Relaxed surfaces of MnGa2 (P4/mmm)

Miller indices refer to the conventional cell with roughly a = 4.3 Å, c = 2.6 Å. A slab's termination, or an adsorbate's site, needn't be the most stable one. Unless it was free, the lattice is the bulk crystal's, which may come from another functional.

A (100) slab with Ga4 beyond the crystal's formula (Ga12Mn4), relaxed in r2SCAN:
16
Lattice="2.6274 0 0 0 8.6296 0 0 0 27.2244" pbc="T T F"
Ga 1.314 6.472 7.205
Ga 1.314 4.965 9.364
Ga 1.314 7.979 9.364
Ga 1.314 2.157 11.29
Mn 0 0.004 11.447
Mn 0 4.31 11.447
Ga 1.314 6.472 11.764
Ga 1.314 0.148 13.612
Ga 1.314 4.167 13.612
Ga 1.314 6.472 15.46
Mn 0 0.004 15.778
Mn 0 4.31 15.778
Ga 1.314 2.157 15.934
Ga 1.314 4.965 17.86
Ga 1.314 7.98 17.86
Ga 1.314 6.472 20.02

A (100) slab with Ga4 beyond the crystal's formula (Ga28Mn12, net moment 0.8 μB), relaxed in r2SCAN:
40
Lattice="5.2547 0 0 2.6274 8.6296 0 0 0 31.5392" pbc="T T F"
Ga 3.941 0.336 9.324
Ga 1.314 0.89 9.321
Ga 1.314 3.434 9.324
Ga 3.941 3.989 9.326
Ga 3.942 6.474 11.315
Ga 6.568 6.475 11.32
Mn 2.621 4.318 11.437
Mn 5.261 4.317 11.437
Mn 2.633 8.627 11.429
Mn 5.249 8.628 11.429
Ga 3.941 2.156 11.591
Ga 1.314 2.156 11.808
Ga 3.941 4.416 13.604
Ga 6.569 4.379 13.623
Ga 6.568 8.535 13.596
Ga 3.941 8.561 13.605
Ga 1.314 2.163 15.701
Ga 3.942 2.163 15.711
Mn 0.001 0 15.77
Mn 2.626 0 15.77
Mn 2.627 4.315 15.77
Mn 5.255 4.315 15.77
Ga 3.94 6.466 15.838
Ga 6.568 6.467 15.828
Ga 1.314 0.068 17.934
Ga 3.941 0.095 17.944
Ga 1.313 4.214 17.935
Ga 3.941 4.251 17.917
Ga 3.941 6.474 19.731
Ga 6.568 6.474 19.948
Mn 0.006 0.002 20.11
Mn 2.622 0.003 20.11
Mn 2.633 4.312 20.102
Mn 5.248 4.312 20.102
Ga 1.313 2.155 20.224
Ga 3.941 2.154 20.219
Ga 6.568 4.641 22.213
Ga 3.941 5.196 22.215
Ga 3.941 7.74 22.218
Ga 6.569 8.294 22.215

A (100) slab with Ga10 beyond the crystal's formula (Ga26Mn8, net moment 0.9 μB), relaxed in r2SCAN:
34
Lattice="2.6274 0 0 0 17.2592 0 0 0 27.2244" pbc="T T F"
Ga 1.381 15.469 7.021
Ga 1.387 6.735 7.376
Ga 0.077 11.173 8.845
Ga 1.39 13.687 8.978
Ga 1.391 16.819 9.262
Ga 1.391 4.986 9.383
Ga 1.391 8.393 9.45
Mn 0.077 12.924 11.198
Ga 1.391 2.163 11.308
Mn 0.077 0.011 11.407
Mn 0.077 4.31 11.471
Ga 1.391 10.742 11.451
Ga 1.39 15.108 11.492
Mn 0.077 8.605 11.69
Ga 1.391 6.454 11.769
Ga 1.391 12.877 13.398
Ga 1.391 0.12 13.571
Ga 1.391 4.195 13.653
Ga 1.391 8.697 13.827
Mn 0.077 12.969 15.534
Ga 1.391 15.12 15.455
Ga 1.391 6.466 15.733
Mn 0.077 0.005 15.753
Mn 0.077 4.303 15.818
Ga 1.39 10.832 15.773
Ga 1.391 2.152 15.917
Mn 0.077 8.65 16.026
Ga 1.391 13.181 17.775
Ga 1.391 16.588 17.842
Ga 1.391 4.755 17.962
Ga 1.392 7.887 18.246
Ga 0.077 10.401 18.38
Ga 1.395 14.839 19.848
Ga 1.4 6.105 20.203

A (100) slab with Ga12 beyond the crystal's formula (Ga28Mn8, net moment 1.3 μB), relaxed in r2SCAN:
36
Lattice="5.2547 0 0 0 8.6296 0 0 0 27.2244" pbc="T T F"
Ga 0.099 1.585 7.327
Ga 2.741 1.59 7.3
Ga 0.052 5.978 8.83
Ga 2.72 5.98 8.828
Ga 1.389 3.64 8.857
Ga 4.014 3.266 9.154
Ga 1.386 8.474 9.293
Ga 4.01 0.378 9.439
Mn 0.071 4.305 11.208
Mn 2.699 4.305 11.209
Ga 1.386 2.129 11.378
Ga 1.385 6.479 11.417
Ga 4.012 6.482 11.514
Mn 0.073 8.624 11.615
Mn 2.697 8.624 11.617
Ga 4.013 2.15 11.704
Ga 1.385 4.319 13.436
Ga 4.012 4.365 13.447
Ga 1.385 8.584 13.766
Ga 4.012 8.624 13.775
Ga 1.384 2.16 15.562
Mn 0.071 4.313 15.59
Mn 2.698 4.313 15.59
Ga 1.385 6.452 15.711
Ga 4.012 6.456 15.779
Ga 4.012 2.184 15.853
Mn 0.072 0.003 15.986
Mn 2.696 0.004 15.987
Ga 1.385 3.946 17.788
Ga 4.012 4.495 17.895
Ga 1.383 0.984 18.114
Ga 4.01 0.681 18.307
Ga 0.093 6.977 18.366
Ga 2.675 6.976 18.367
Ga 4.009 2.77 19.926
Ga 1.382 2.741 20.105

A (100) slab with Ga10 beyond the crystal's formula (Ga26Mn8, net moment 1.4 μB), relaxed in r2SCAN:
34
Lattice="2.6274 0 0 0 17.2592 0 0 0 31.5392" pbc="T T F"
Ga 2.549 16.928 7.936
Ga 1.234 1.354 9.692
Ga 1.234 15.431 9.854
Ga 1.237 3.441 11.169
Ga 1.237 8.82 11.272
Ga 1.237 13.524 11.56
Ga 1.235 17.125 11.858
Mn 2.55 4.231 13.19
Ga 1.237 6.412 13.23
Mn 2.55 8.617 13.502
Ga 1.236 10.835 13.535
Ga 1.236 2.077 13.704
Mn 2.55 12.969 13.662
Ga 1.236 15.112 13.949
Mn 2.55 17.234 14.051
Ga 1.237 4.373 15.371
Ga 1.236 8.675 15.713
Ga 1.236 12.899 15.827
Ga 1.236 17.201 16.169
Mn 2.55 4.34 17.488
Ga 1.237 6.462 17.59
Ga 1.237 2.238 17.835
Mn 2.55 8.605 17.877
Ga 1.236 10.739 18.004
Mn 2.55 12.958 18.037
Mn 2.55 0.083 18.349
Ga 1.236 15.162 18.309
Ga 1.238 4.449 19.681
Ga 1.236 8.05 19.98
Ga 1.236 12.754 20.268
Ga 1.236 0.874 20.37
Ga 1.239 6.143 21.685
Ga 1.239 2.961 21.848
Ga 2.551 4.646 23.603

A (100) slab with Ga18 beyond the crystal's formula (Ga26Mn4), relaxed in r2SCAN:
30
Lattice="5.2547 0 0 0 8.6296 0 0 0 27.2244" pbc="T T F"
Ga 1.271 4.559 8.722
Ga 1.271 8.383 8.724
Ga 3.95 5.076 8.888
Ga 3.951 7.858 8.887
Ga 1.06 2.157 9.647
Ga 3.695 2.128 9.656
Ga 2.186 6.468 10.424
Ga 1.073 0.14 11.443
Ga 1.072 4.17 11.438
Ga 3.721 4.321 11.435
Ga 3.723 8.593 11.444
Ga 3.707 6.464 13.542
Ga 3.705 2.15 13.632
Ga 1.085 2.151 13.627
Mn 2.399 4.307 13.616
Mn 5.024 4.308 13.607
Ga 1.08 6.464 13.573
Mn 2.4 8.623 13.624
Mn 5.025 8.62 13.617
Ga 1.095 0.046 15.8
Ga 1.092 4.258 15.787
Ga 3.688 4.453 15.784
Ga 3.692 8.471 15.796
Ga 4.743 2.163 16.894
Ga 5.097 6.457 17.198
Ga 2.397 6.548 17.933
Ga 1.462 0.826 18.324
Ga 1.409 3.556 18.332
Ga 4.037 0.047 18.495
Ga 3.968 4.309 18.478

A (100) slab with Ga10 beyond the crystal's formula (Ga14Mn2), relaxed in r2SCAN:
16
Lattice="2.6274 0 0 0 8.6296 0 0 0 27.2244" pbc="T T F"
Ga 2.172 0.11 8.596
Ga 0.784 4.42 8.591
Ga 0.906 2.135 9.874
Ga 2.055 6.45 9.866
Ga 1.385 4.302 11.429
Ga 1.569 8.61 11.434
Mn 0.217 0 13.615
Ga 1.478 2.157 13.607
Mn 0.112 4.315 13.61
Ga 1.478 6.473 13.617
Ga 1.569 0.022 15.795
Ga 1.388 4.326 15.792
Ga 0.899 6.494 17.348
Ga 2.054 2.18 17.361
Ga 0.784 4.211 18.632
Ga 2.17 8.517 18.63
